Relaxed structures from a DFT study of Cl on O's site in amorphous Ga-Zn oxide (Ga:Zn = 2:1)

They can include metastable forms and reference structures, such as a clean host or a free molecule. Learned potentials proposed many of the starting structures, and made any amorphous part.

A periodic cell (ClGa48O95Zn24, charge +1), relaxed in r2SCAN:
168
Lattice="12.6909 0 0 0 12.6909 0 0 0 12.6909" pbc="T T T"
Ga 10.437 1.948 0.119
O 3.826 2.426 0.131
Ga 10.421 11.535 0.195
O 3.338 6.24 0.312
O 5.382 9.239 0.346
O 8.218 9.875 0.339
O 11.447 0.403 0.47
Ga 7.663 0.661 0.531
Ga 5.522 3.042 0.503
Ga 7.479 5.513 0.623
O 7.303 7.322 0.59
Ga 8.937 8.206 0.68
Zn 0.937 10.273 0.747
Ga 2.207 2.861 0.914
O 8.812 1.969 1.049
O 1.205 4.45 1.025
O 2.61 9.166 1.046
O 3.823 12.02 1.084
Ga 4.15 10.235 1.247
O 12.298 8.891 1.357
O 11.519 5.854 1.541
O 11.289 2.756 1.598
O 1.505 1.377 1.767
Ga 12.288 4.214 1.924
Ga 0.205 7.184 1.86
Zn 5.919 8.075 1.935
O 10.067 10.773 1.87
O 7.131 12.238 1.915
Ga 3.198 5.729 2.049
Ga 8.143 10.644 2.15
Ga 12.438 0.551 2.246
O 0.621 11.533 2.23
O 6.045 3.087 2.308
Ga 2.771 0.175 2.441
O 8.025 5.368 2.361
O 9.636 8.073 2.363
O 3.297 3.916 2.454
O 1.807 6.779 2.694
Ga 11.076 9.187 2.735
Zn 9.679 2.026 2.804
O 4.6 6.845 2.794
O 7.093 9.275 2.91
O 4.261 1.145 2.985
Zn 2.978 8.389 3.028
O 4.354 9.801 3.031
O 10.728 0.485 3.134
Zn 5.854 0.067 3.239
Ga 7.3 4.008 3.305
Ga 4.49 2.908 3.42
Zn 9.005 6.646 3.567
O 12.672 4.192 3.68
O 11.999 7.577 3.678
Ga 0.904 10.869 4.033
O 2.524 11.928 4.011
O 0.401 0.999 4.148
O 8.489 2.817 4.052
O 11.587 10.36 4.137
O 8.595 10.993 4.056
Ga 10.271 11.738 4.137
O 1.614 9.149 4.22
O 9.992 5.304 4.528
Zn 5.218 6.188 4.463
Ga 12.642 2.665 4.648
Zn 11.787 5.734 4.613
Ga 7.735 9.433 4.628
Zn 4.037 10.86 4.647
O 6.638 4.904 4.763
Ga 0.564 7.91 5.047
O 5.067 2.863 5.121
O 8.45 7.816 5.07
O 5.479 12.298 5.085
Ga 9.46 3.784 5.323
O 10.936 2.644 5.479
O 3.549 5.384 5.494
Zn 1.627 0.374 5.658
O 0.679 6.171 5.663
O 0.818 11.228 5.931
O 1.136 3.15 5.956
Ga 1.897 4.838 5.989
O 10.475 12.229 5.952
Zn 4.748 1.273 6.139
O 5.398 7.216 6.112
O 6.649 9.863 6.08
Ga 6.467 3.703 6.242
O 3.694 9.807 6.221
Zn 11.723 10.342 6.319
Ga 10.933 1.194 6.594
Ga 6.35 11.633 6.593
O 0.018 8.66 6.683
Ga 5.179 8.904 6.698
O 9.745 9.698 6.68
O 3.038 0.901 6.811
O 8.398 4.032 6.785
Ga 9.174 7.964 6.753
Ga 4.395 5.961 7.034
Zn 1.93 10.015 7.036
O 7.976 12.323 7.026
O 6.463 2.023 7.111
O 10.531 6.759 7.142
O 0.001 1.094 7.246
Ga 9.486 11.332 7.494
O 5.629 4.718 7.595
O 2.073 4.421 7.838
Ga 7.891 1.289 7.948
Ga 0.939 2.832 7.856
Zn 9.091 5.439 7.876
O 9.748 1.465 7.989
Ga 11.925 7.65 8.047
O 5.218 11.769 8.003
O 8.137 7.251 8.178
O 11.435 11.19 8.192
O 3.375 6.788 8.301
Ga 0.009 12.446 8.538
O 5.38 8.702 8.561
Zn 3.164 0.471 8.652
O 12.069 3.387 8.695
O 1.99 9.076 8.733
O 1.659 11.76 8.886
Ga 1.946 5.856 8.982
O 0.226 6.424 8.965
O 1.902 1.97 9.295
Ga 6.695 7.61 9.275
Ga 3.657 8.455 9.321
O 9.066 11.011 9.3
Ga 5.987 4.448 9.393
Zn 10.848 2.084 9.467
Zn 11.715 5.023 9.579
O 11.095 8.403 9.565
O 7.434 0.783 9.664
O 9.753 5.446 9.731
O 7.533 3.558 9.786
Ga 5.084 11.402 9.768
Zn 10.803 10.323 9.853
O 12.071 0.661 10.058
O 5.905 6.147 10.082
Zn 9.437 7.524 10.141
Ga 1.924 10.369 10.11
O 4.804 3.3 10.173
O 4.389 0.386 10.31
Zn 5.943 1.756 10.347
O 3.783 10.236 10.277
Zn 2.946 3.269 10.5
Ga 8.085 11.969 10.454
O 2.194 5.088 10.637
O 7.643 8.387 10.642
Ga 0.84 1.442 10.781
Ga 8.946 4.079 10.759
O 3.566 7.621 10.929
O 6.515 11.056 10.918
O 10.069 2.637 11.146
O 11.911 4.949 11.542
O 1.176 9.438 11.533
Zn 4.676 6.097 11.628
O 11.169 10.398 11.713
O 1.386 2.784 11.827
Zn 12.027 8.593 11.781
Ga 6.794 9.472 11.896
Cl 1.692 12.336 11.87
Ga 0.995 5.225 12.016
O 10.201 7.545 12.133
O 8.864 12.409 12.103
Zn 4.151 0.519 12.26
Ga 2.431 7.917 12.326
O 6.217 1.462 12.408
O 9.016 4.953 12.408
O 5.992 4.713 12.62
Ga 10.679 5.804 12.572
O 0.749 7.034 12.572

A periodic cell (ClGa48O95Zn24, charge +1), relaxed in HSE06:
168
Lattice="12.6909 0 0 0 12.6909 0 0 0 12.6909" pbc="T T T"
Ga 10.441 1.949 0.119
O 3.845 2.41 0.168
Ga 10.419 11.539 0.191
O 3.337 6.245 0.309
O 5.388 9.251 0.345
O 8.216 9.869 0.343
O 11.441 0.403 0.477
Ga 7.669 0.659 0.529
Ga 5.532 3.043 0.514
Ga 7.485 5.512 0.635
O 7.307 7.317 0.604
Ga 8.932 8.205 0.688
Zn 0.947 10.273 0.75
Ga 2.211 2.846 0.9
O 8.822 1.956 1.047
O 1.206 4.427 1.006
O 2.616 9.169 1.039
O 3.821 12.016 1.087
Ga 4.152 10.235 1.246
O 12.3 8.892 1.355
O 11.539 5.847 1.535
O 11.285 2.765 1.585
O 1.511 1.369 1.766
Ga 12.299 4.204 1.914
Ga 0.208 7.187 1.858
Zn 5.919 8.087 1.939
O 10.065 10.77 1.859
O 7.145 12.245 1.917
Ga 3.208 5.733 2.044
Ga 8.148 10.649 2.148
O 0.611 11.523 2.238
Ga 12.445 0.538 2.252
O 6.048 3.088 2.317
Ga 2.785 0.181 2.443
O 8.023 5.364 2.37
O 9.642 8.075 2.364
O 3.306 3.927 2.454
O 1.81 6.776 2.677
Ga 11.076 9.193 2.726
Zn 9.69 2.021 2.798
O 4.6 6.844 2.799
O 7.101 9.285 2.91
O 4.267 1.145 2.997
Zn 2.975 8.387 3.027
O 4.356 9.794 3.023
O 10.741 0.48 3.141
Zn 5.874 0.085 3.248
Ga 7.301 4.007 3.312
Ga 4.49 2.911 3.416
Zn 9.008 6.647 3.577
O 12.665 4.173 3.668
O 12.006 7.579 3.667
O 8.502 2.825 4.044
Ga 0.908 10.861 4.031
O 2.526 11.92 3.998
O 0.412 1.008 4.144
O 11.585 10.356 4.132
O 8.607 10.99 4.051
Ga 10.277 11.736 4.141
O 1.61 9.142 4.225
O 9.997 5.308 4.544
Zn 5.198 6.175 4.476
Zn 11.798 5.727 4.575
Ga 7.74 9.439 4.624
Zn 4.044 10.858 4.64
Ga 12.639 2.662 4.656
O 6.63 4.895 4.763
Ga 0.551 7.909 5.045
O 5.064 2.868 5.116
O 8.448 7.827 5.074
O 5.492 12.29 5.085
Ga 9.462 3.785 5.324
O 10.934 2.638 5.48
O 3.541 5.373 5.519
Zn 1.634 0.366 5.649
O 0.68 6.171 5.645
O 0.823 11.22 5.924
O 1.122 3.159 5.964
Ga 1.886 4.843 6
O 10.473 12.23 5.952
Zn 4.755 1.273 6.126
O 5.38 7.208 6.119
O 6.647 9.858 6.071
Ga 6.466 3.705 6.246
O 3.709 9.8 6.212
Zn 11.725 10.345 6.323
Ga 10.925 1.193 6.596
Ga 6.353 11.622 6.592
O 0.007 8.652 6.679
Ga 5.186 8.897 6.698
O 9.742 9.699 6.69
O 3.05 0.881 6.799
O 8.397 4.04 6.777
Ga 9.161 7.972 6.757
Ga 4.39 5.956 7.049
Zn 1.943 9.997 7.015
O 7.976 12.314 7.022
O 6.475 2.022 7.096
O 10.512 6.77 7.149
O 12.678 1.095 7.252
Ga 9.487 11.332 7.493
O 5.624 4.712 7.602
O 2.044 4.429 7.844
Ga 7.887 1.275 7.94
Ga 0.912 2.84 7.857
Zn 9.083 5.45 7.876
O 9.74 1.462 7.985
Ga 11.904 7.652 8.043
O 5.235 11.754 8.004
O 8.121 7.256 8.173
O 11.433 11.198 8.19
O 3.365 6.782 8.308
Ga 0.003 12.45 8.541
Zn 3.152 0.471 8.645
O 5.375 8.687 8.557
O 12.05 3.391 8.695
O 2.003 9.087 8.726
O 1.646 11.771 8.913
Ga 1.927 5.867 8.98
O 0.21 6.431 8.954
O 1.892 1.974 9.276
Ga 6.692 7.609 9.279
Ga 3.658 8.453 9.322
O 9.068 11.03 9.297
Ga 5.983 4.448 9.401
Zn 10.842 2.078 9.47
Zn 11.708 5.027 9.586
O 11.076 8.405 9.555
O 7.429 0.785 9.656
O 9.742 5.444 9.736
O 7.521 3.567 9.817
Zn 10.791 10.318 9.848
Ga 5.086 11.404 9.766
O 12.079 0.669 10.06
O 5.899 6.148 10.077
Ga 1.932 10.366 10.106
O 4.795 3.305 10.172
Zn 9.434 7.516 10.153
O 4.393 0.383 10.309
O 3.787 10.238 10.266
Zn 5.943 1.762 10.357
Ga 8.08 11.977 10.448
Zn 2.931 3.286 10.461
O 2.169 5.097 10.63
O 7.633 8.38 10.65
Ga 0.862 1.426 10.772
Ga 8.944 4.081 10.771
O 3.563 7.631 10.931
O 6.521 11.052 10.906
O 10.07 2.645 11.152
O 11.916 4.963 11.547
O 1.179 9.443 11.528
Zn 4.681 6.109 11.632
O 11.165 10.407 11.708
O 1.423 2.759 11.813
Zn 12.023 8.611 11.804
Ga 6.799 9.48 11.896
Cl 1.704 12.332 11.874
Ga 0.995 5.243 12.022
O 10.199 7.543 12.146
O 8.857 12.403 12.099
Zn 4.153 0.523 12.262
Ga 2.432 7.922 12.326
O 6.231 1.471 12.413
O 9.02 4.96 12.414
O 6 4.712 12.637
Ga 10.681 5.805 12.579
O 0.754 7.042 12.576

A periodic cell (Ga48O96Zn24), relaxed in r2SCAN:
168
Lattice="12.6909 0 0 0 12.6909 0 0 0 12.6909" pbc="T T T"
Ga 10.45 2.006 0.088
Ga 10.417 11.538 0.119
O 11.599 0.447 0.21
O 3.888 2.327 0.17
O 3.275 6.157 0.271
O 5.392 9.263 0.326
O 8.24 9.876 0.309
Ga 7.696 0.677 0.503
Ga 5.545 3.014 0.467
Ga 7.465 5.525 0.617
O 7.305 7.337 0.602
Zn 1.021 10.422 0.555
Ga 8.941 8.202 0.666
O 1.161 4.209 0.821
Ga 2.257 2.728 0.865
O 3.612 11.998 0.941
O 2.606 9.145 1.004
O 8.905 1.902 1.083
Ga 4.115 10.26 1.167
O 12.339 8.923 1.307
O 11.546 5.821 1.517
O 11.325 2.718 1.585
Ga 0.213 7.209 1.849
O 10.097 10.81 1.794
O 1.542 1.34 1.876
Ga 12.329 4.183 1.869
Zn 5.914 8.133 1.931
O 7.162 12.237 1.873
Ga 3.236 5.707 2.028
Ga 8.178 10.65 2.12
O 0.587 11.501 2.223
O 6.068 3.1 2.289
O 8.046 5.386 2.349
O 9.659 8.116 2.345
Ga 2.863 0.134 2.437
Ga 12.552 0.535 2.424
O 3.283 3.896 2.449
O 1.813 6.726 2.653
Ga 11.12 9.232 2.674
Zn 9.745 2.049 2.829
O 4.603 6.865 2.768
O 7.112 9.304 2.912
O 10.765 0.451 3.034
O 4.347 1.09 2.98
Zn 2.978 8.387 2.958
O 4.35 9.846 2.963
Zn 5.957 0.041 3.262
Ga 7.305 4.031 3.291
Ga 4.511 2.883 3.37
O 0.01 4.181 3.626
Zn 9.015 6.687 3.553
O 12.024 7.602 3.637
O 8.514 2.847 4.029
Ga 0.936 10.821 4.011
O 8.636 11.01 4.016
O 2.533 11.904 3.985
O 11.595 10.362 4.121
Ga 10.31 11.755 4.138
O 0.361 1.01 4.233
O 1.64 9.113 4.188
O 10.01 5.332 4.493
Zn 11.81 5.75 4.511
Zn 5.201 6.222 4.467
Ga 7.762 9.466 4.633
Zn 4.064 10.862 4.636
Ga 12.644 2.709 4.677
O 6.632 4.932 4.742
O 5.065 2.878 5.083
O 8.484 7.849 5.068
Ga 0.56 7.93 5.057
O 5.558 12.261 5.08
Ga 9.461 3.832 5.312
O 10.925 2.669 5.46
O 3.553 5.433 5.473
Zn 1.62 0.363 5.648
O 0.661 6.176 5.614
O 1.185 3.168 5.926
O 0.836 11.207 5.899
O 10.459 12.29 5.923
Ga 1.901 4.88 5.958
Zn 4.805 1.265 6.074
O 5.396 7.239 6.13
O 6.687 9.861 6.105
Ga 6.451 3.731 6.222
O 3.716 9.835 6.22
Zn 11.763 10.363 6.359
Ga 10.911 1.239 6.62
Ga 6.38 11.631 6.637
O 3.149 0.678 6.677
O 12.672 8.645 6.678
Ga 5.19 8.931 6.734
O 9.752 9.738 6.682
O 8.384 4.074 6.754
Ga 9.186 7.996 6.768
Ga 4.37 5.989 7.043
O 6.478 2.042 7.066
Zn 2.016 10.199 7.149
O 7.989 12.37 7.055
O 12.669 1.125 7.221
O 10.517 6.767 7.17
Ga 9.511 11.383 7.492
O 5.575 4.703 7.58
Ga 0.931 2.887 7.84
O 2.041 4.504 7.789
Zn 9.062 5.452 7.892
Ga 7.884 1.354 7.987
O 9.749 1.503 8.034
O 5.25 11.687 8.044
Ga 11.933 7.648 8.062
O 8.11 7.271 8.169
O 11.464 11.281 8.161
O 3.343 6.811 8.304
Zn 3.122 0.508 8.565
O 12.003 3.456 8.569
O 5.345 8.694 8.597
Ga 0.073 12.546 8.57
O 1.986 9.175 8.781
O 1.682 11.747 8.829
O 1.926 1.961 9.048
Ga 1.96 5.837 9.029
O 0.246 6.464 9.037
Ga 6.658 7.573 9.28
O 9.091 11.046 9.3
Ga 5.93 4.372 9.381
Ga 3.599 8.483 9.351
Zn 10.97 2.112 9.492
O 11.061 8.438 9.535
Zn 11.711 5.038 9.562
O 7.34 0.802 9.661
O 7.569 3.609 9.651
O 9.753 5.484 9.74
Zn 10.855 10.365 9.795
Ga 5.034 11.387 9.809
O 12.038 0.592 10.101
O 5.883 6.092 10.063
Zn 9.421 7.548 10.113
O 4.735 3.265 10.202
O 4.233 0.343 10.296
Ga 1.9 10.49 10.254
Zn 5.78 1.65 10.444
Zn 2.789 2.985 10.403
O 3.772 10.212 10.398
Ga 8.066 12.005 10.413
O 2.099 4.856 10.609
O 7.618 8.364 10.64
Ga 8.919 4.095 10.721
O 3.488 7.504 10.884
O 6.52 11.074 10.91
O 10.061 2.664 11.119
O 11.912 4.92 11.527
O 1.163 9.257 11.471
Ga 0.376 0.58 11.606
Zn 4.64 6.011 11.605
O 11.252 10.454 11.658
O 1.52 11.829 11.735
Zn 12.013 8.606 11.805
O 1.619 1.922 11.867
Ga 6.801 9.49 11.872
Zn 3.244 0.403 12
Ga 1.002 5.268 11.994
O 10.213 7.544 12.126
O 8.892 12.423 12.062
O 6.444 1.635 12.325
Ga 2.389 7.91 12.285
O 9.001 4.95 12.392
Ga 10.68 5.79 12.55
O 5.966 4.733 12.639
O 0.734 6.989 12.606

A periodic cell (Ga48O96Zn24), relaxed in HSE06:
168
Lattice="12.6909 0 0 0 12.6909 0 0 0 12.6909" pbc="T T T"
Ga 10.448 2.005 0.073
Ga 10.409 11.548 0.104
O 11.578 0.448 0.17
O 3.888 2.342 0.176
O 3.283 6.165 0.277
O 5.402 9.276 0.328
O 8.239 9.872 0.312
Ga 7.692 0.67 0.495
Ga 5.544 3.019 0.475
Ga 7.471 5.526 0.624
O 7.313 7.334 0.613
Zn 1.047 10.429 0.556
Ga 8.94 8.204 0.672
O 1.159 4.189 0.81
Ga 2.252 2.712 0.859
O 3.602 11.992 0.944
O 2.616 9.148 0.999
O 8.912 1.878 1.07
Ga 4.12 10.259 1.167
O 12.346 8.925 1.308
O 11.564 5.818 1.514
O 11.306 2.738 1.556
Ga 0.22 7.21 1.85
O 10.097 10.819 1.78
O 1.549 1.333 1.889
Ga 12.332 4.174 1.859
Zn 5.919 8.143 1.935
O 7.171 12.242 1.875
Ga 3.244 5.713 2.029
Ga 8.184 10.656 2.115
O 0.6 11.494 2.242
O 6.066 3.107 2.293
O 9.667 8.125 2.345
Ga 2.879 0.134 2.443
O 8.042 5.385 2.354
Ga 12.587 0.518 2.478
O 3.29 3.909 2.457
O 1.817 6.728 2.645
Ga 11.122 9.241 2.665
Zn 9.758 2.047 2.805
O 4.605 6.867 2.778
O 7.122 9.316 2.91
O 10.797 0.456 3.046
O 4.356 1.095 2.977
Zn 2.982 8.386 2.958
O 4.354 9.847 2.957
Zn 5.975 0.062 3.268
Ga 7.307 4.029 3.293
Ga 4.51 2.888 3.37
O 12.688 4.159 3.616
Zn 9.021 6.688 3.559
O 12.032 7.605 3.627
O 8.531 2.853 4.011
Ga 0.954 10.809 4.021
O 8.651 11.009 4.007
O 2.543 11.902 3.986
O 11.6 10.363 4.112
Ga 10.319 11.754 4.136
O 1.645 9.102 4.196
O 0.386 1.023 4.256
O 10.016 5.332 4.498
Zn 11.818 5.745 4.477
Zn 5.187 6.212 4.483
Ga 7.772 9.471 4.626
Zn 4.079 10.859 4.633
Ga 12.642 2.713 4.697
O 6.621 4.918 4.738
O 5.063 2.876 5.08
Ga 0.553 7.926 5.054
O 8.48 7.856 5.067
O 5.569 12.261 5.08
Ga 9.462 3.83 5.304
O 10.922 2.664 5.463
O 3.547 5.425 5.5
O 0.662 6.173 5.594
Zn 1.634 0.352 5.662
O 1.171 3.182 5.943
O 0.844 11.197 5.899
O 10.459 12.29 5.918
Ga 1.893 4.887 5.973
Zn 4.808 1.267 6.075
O 5.378 7.235 6.14
O 6.684 9.858 6.087
Ga 6.449 3.731 6.224
O 3.733 9.833 6.216
Zn 11.763 10.358 6.36
Ga 10.907 1.234 6.619
Ga 6.386 11.621 6.631
O 3.157 0.682 6.692
O 8.383 4.079 6.739
O 12.653 8.632 6.668
Ga 5.198 8.926 6.737
O 9.741 9.737 6.679
Ga 9.172 7.999 6.768
O 7.99 12.362 7.044
O 6.488 2.041 7.055
Ga 4.367 5.985 7.061
Zn 2.039 10.195 7.146
O 12.659 1.125 7.229
O 10.495 6.768 7.165
Ga 9.51 11.379 7.484
O 5.574 4.699 7.585
O 2.018 4.514 7.798
Ga 0.915 2.897 7.851
Zn 9.05 5.458 7.889
Ga 7.881 1.338 7.976
O 9.741 1.498 8.023
Ga 11.908 7.641 8.05
O 5.274 11.663 8.043
O 8.092 7.273 8.159
O 11.456 11.279 8.154
O 3.338 6.802 8.32
Zn 3.095 0.519 8.58
O 11.992 3.456 8.579
O 5.341 8.681 8.595
Ga 0.062 12.538 8.565
O 2 9.179 8.778
O 1.668 11.746 8.84
Ga 1.942 5.846 9.032
O 0.23 6.468 9.022
O 1.922 1.984 9.052
Ga 6.656 7.573 9.283
O 9.086 11.061 9.288
Ga 5.931 4.376 9.385
Ga 3.601 8.479 9.357
Zn 10.958 2.103 9.486
O 11.031 8.435 9.502
Zn 11.704 5.041 9.568
O 7.335 0.803 9.651
O 7.564 3.625 9.671
O 9.744 5.487 9.74
Zn 10.833 10.349 9.784
Ga 5.032 11.385 9.803
O 12.047 0.597 10.09
O 5.878 6.094 10.058
Zn 9.419 7.539 10.121
O 4.737 3.267 10.196
O 4.234 0.335 10.295
Ga 1.902 10.48 10.252
Zn 2.793 3.007 10.397
O 3.771 10.214 10.388
Ga 8.056 12.007 10.4
Zn 5.777 1.649 10.455
O 2.082 4.87 10.612
O 7.611 8.357 10.646
Ga 8.92 4.105 10.727
O 3.497 7.516 10.895
O 6.521 11.066 10.896
O 10.062 2.679 11.115
O 11.91 4.937 11.532
O 1.167 9.25 11.469
Ga 0.368 0.567 11.6
Zn 4.648 6.021 11.612
O 11.233 10.454 11.648
O 1.507 11.816 11.733
Zn 12.013 8.63 11.85
O 1.629 1.889 11.874
Ga 6.806 9.496 11.872
Zn 3.233 0.396 11.996
Ga 0.996 5.271 12.002
O 10.215 7.546 12.14
O 8.872 12.411 12.051
O 6.437 1.637 12.337
Ga 2.391 7.908 12.289
O 9.004 4.962 12.394
O 5.976 4.733 12.649
Ga 10.681 5.795 12.559
O 0.743 6.988 12.616

A periodic cell (Ga48O96Zn24), relaxed in r2SCAN:
168
Lattice="12.6909 0 0 0 12.6909 0 0 0 12.6909" pbc="T T T"
Ga 10.489 1.934 0.118
O 3.84 2.251 0.146
Ga 10.434 11.525 0.184
O 3.28 6.215 0.295
O 8.21 9.858 0.333
O 11.487 0.374 0.444
O 5.386 9.257 0.36
Ga 7.703 0.688 0.522
Ga 5.499 2.976 0.472
Ga 7.446 5.479 0.612
O 7.288 7.294 0.593
Ga 8.916 8.185 0.679
Ga 2.196 2.773 0.803
Zn 1.021 10.358 0.757
O 1.214 4.371 0.935
O 3.62 11.949 1.007
O 8.886 1.952 1.073
O 2.632 9.114 1.123
Ga 4.144 10.23 1.274
O 12.316 8.904 1.38
O 11.548 5.832 1.528
O 11.357 2.709 1.612
O 1.494 1.334 1.728
Ga 12.333 4.194 1.903
Ga 0.202 7.193 1.897
Zn 5.92 8.063 1.925
O 10.063 10.757 1.854
O 7.139 12.241 1.885
Ga 3.193 5.7 2.032
Ga 8.14 10.64 2.134
Ga 12.435 0.563 2.237
O 0.597 11.525 2.238
O 6.05 3.033 2.289
Ga 2.753 0.15 2.426
O 3.309 3.892 2.414
O 8.002 5.345 2.351
O 9.636 8.053 2.357
O 1.795 6.725 2.7
Ga 11.064 9.188 2.73
Zn 9.698 2.029 2.832
O 4.579 6.85 2.792
O 7.097 9.265 2.899
O 4.26 1.089 2.978
Zn 2.999 8.361 3.046
O 10.722 0.464 3.12
O 4.369 9.828 3.063
Zn 5.877 0.05 3.226
Ga 7.266 3.991 3.297
Ga 4.483 2.866 3.373
Zn 8.969 6.638 3.561
O 0 4.203 3.666
O 12.001 7.579 3.688
Ga 0.9 10.843 4.038
O 8.581 10.991 4.043
O 2.504 11.917 4.004
O 0.396 1.029 4.12
O 8.474 2.82 4.051
O 11.565 10.349 4.144
Ga 10.259 11.737 4.145
O 1.611 9.124 4.201
O 9.99 5.302 4.492
Zn 5.182 6.194 4.481
Ga 12.634 2.683 4.649
Zn 11.784 5.737 4.591
Ga 7.717 9.431 4.627
O 6.625 4.924 4.749
Zn 4.011 10.873 4.681
O 5.07 2.876 5.076
O 8.419 7.807 5.065
Ga 0.57 7.91 5.074
O 5.501 12.293 5.069
Ga 9.438 3.806 5.314
O 10.913 2.658 5.455
O 3.534 5.401 5.518
Zn 1.607 0.377 5.618
O 0.663 6.163 5.671
O 0.796 11.225 5.919
O 10.445 12.256 5.945
O 1.123 3.158 5.963
Ga 1.886 4.839 6.006
Zn 4.777 1.277 6.08
O 5.352 7.249 6.122
O 6.625 9.859 6.076
Ga 6.443 3.728 6.233
O 3.646 9.841 6.266
Zn 11.714 10.309 6.306
Ga 10.894 1.224 6.595
Ga 6.366 11.637 6.583
O 3.063 0.89 6.712
O 12.682 8.639 6.693
Ga 5.136 8.937 6.732
O 9.696 9.702 6.65
O 8.374 4.054 6.771
Ga 9.134 7.962 6.757
O 7.976 12.345 7.029
O 6.462 2.039 7.084
Ga 4.358 6.003 7.067
O 10.486 6.742 7.121
O 12.663 1.104 7.196
Zn 1.94 10.166 7.209
Ga 9.486 11.338 7.483
O 5.59 4.73 7.592
Ga 0.917 2.82 7.866
O 2.063 4.423 7.854
Zn 9.062 5.439 7.897
Ga 7.883 1.318 7.958
O 9.744 1.489 8.015
Ga 11.88 7.629 8.036
O 5.218 11.736 7.978
O 11.432 11.168 8.146
O 8.082 7.244 8.169
O 3.308 6.851 8.302
Ga 0.021 12.426 8.449
Zn 3.193 0.483 8.556
O 12.028 3.392 8.645
O 5.328 8.708 8.591
O 1.698 11.76 8.709
O 1.929 9.206 8.908
Ga 1.919 5.867 8.987
O 0.193 6.42 8.968
O 1.885 1.905 9.23
Ga 6.647 7.601 9.282
O 9.088 11.039 9.294
Ga 5.957 4.425 9.392
Ga 3.583 8.542 9.38
Zn 10.936 2.035 9.503
O 11.011 8.4 9.495
Zn 11.703 4.999 9.586
O 7.399 0.785 9.652
O 7.534 3.574 9.745
O 9.743 5.44 9.742
Zn 10.825 10.309 9.825
Ga 5.116 11.426 9.756
O 12.113 0.563 10.019
O 5.866 6.128 10.08
O 4.376 0.403 10.234
O 4.76 3.306 10.188
Zn 9.414 7.525 10.159
O 3.827 10.287 10.345
Ga 1.975 10.653 10.297
Zn 5.891 1.732 10.405
Zn 2.868 3.202 10.419
Ga 8.105 11.998 10.445
O 2.16 5.048 10.626
O 7.609 8.371 10.647
Ga 0.998 1.07 10.804
Ga 8.943 4.048 10.751
O 6.546 11.069 10.902
O 3.551 7.631 10.951
O 10.089 2.622 11.147
O 1.856 12.265 11.416
O 11.924 4.959 11.545
Zn 4.625 6.06 11.617
O 1.22 9.539 11.648
O 11.141 10.372 11.694
O 1.434 2.544 11.761
Zn 12.059 8.65 11.924
Ga 6.782 9.491 11.885
Ga 1.006 5.301 12.016
Zn 3.593 0.342 12.055
O 10.194 7.538 12.143
O 8.89 12.409 12.097
O 6.394 1.583 12.34
Ga 2.424 7.968 12.341
O 9.002 4.935 12.402
Ga 10.671 5.793 12.569
O 0.736 7.08 12.57
O 5.928 4.699 12.651
